Crystal record: SrPtZn2Si (I4mm)

SrPtZn2Si was derived from SrPtAl2Si (I4mm; itself a constructed crystal) by replacing Al by Zn.

How was it computed?
Structure relaxed by r2SCAN in our DFT code. Relaxed separately: PBEsol (our DFT code).

Computing times, on virtual CPUs of a shared AMD EPYC server
Method | k-points | One run
r2SCAN (our DFT code) | 10×10×10 | 89 s on 1 CPU
PBEsol (our DFT code) | 10×10×10 | 58 s on 1 CPU
rMS-RPBEl (VASP) | 10×10×10 | not given
r2SCAN+rVV10 (VASP) | 10×10×10 | not given
HISS (our DFT code) | 8×8×8 | 75 s on 6 CPUs
HSE06 (our DFT code) | 8×8×8 | 77 s on 6 CPUs
One run is the wall time to compute the 5-atom cell from scratch, at fixed geometry with those k-points, plus any analysis of its bands, orbitals and charges, which differs between methods.

The plasma energy is the unscreened one, from the bands' slopes on the Fermi surface, which was sampled on a fine grid of its own, and not on the k-mesh. It is not the plasmon's energy, which is shifted by transitions between bands. Among metals that have been measured, Drude fits to optical data mostly come within 10% of such values for simple and noble metals. They are up to about 40% lower for transition metals and their compounds, and lower still for strongly correlated ones. The mean over directions is a root mean square. Spin-orbit coupling can matter with Pt: in tests on metals with 5d elements, it lowered the plasma energy by 5% typically and 17% at most. The resistivity is only the part that phonons cause in a perfect, ordered crystal, by the Boltzmann equation with harmonic phonons and no thermal expansion. In tests, half of 74 compounds measured 1.1 to 2 times r2SCAN's value, or 1.2 to 2.1 times PBEsol's, in part from their defects. A quarter measured more, carbides often several times as much, and a few about a third less than was computed. Spin-orbit coupling is left out, and can matter with Pt: in tests with Ta, W, Re, Ir and Pt, leaving it out put the resistivity 4 to 36% low. The mean over directions is the inverse of the mean conductivity, and is near a polycrystal's value.

Where are the atoms?
The crystal is tetragonal (I4mm). Its primitive cell in JSON:
{"lattice_angstrom": [[-4.307, 0.0, 0.0], [0.0, 4.307, 0.0], [2.1535, -2.1535, -5.1914]], "species": ["Zn", "Zn", "Si", "Sr", "Pt"], "fractional": [[0.7619, 0.2619, 0.5238], [0.2619, 0.7619, 0.5238], [0.3922, 0.3922, 0.7843], [0.0103, 0.0103, 0.0207], [0.6197, 0.6197, 0.2394]]}

What does the calculation predict?
Property | r2SCAN | PBEsol
Formation energy (eV/atom) | −0.610 | −0.551
Volume per atom (Å³) | 19.26 | 18.84
Resistivity from phonons at 300 K (mean over directions), in μΩ cm | 16.0 | 17.0
Drude plasma energy (mean over directions), in eV | 4.91 | 4.93

It has no band gap in r2SCAN. It has none in HISS or HSE06 either.

What is known of its stability?
At 0 K, r2SCAN finds no imaginary vibration in a supercell of 135 atoms.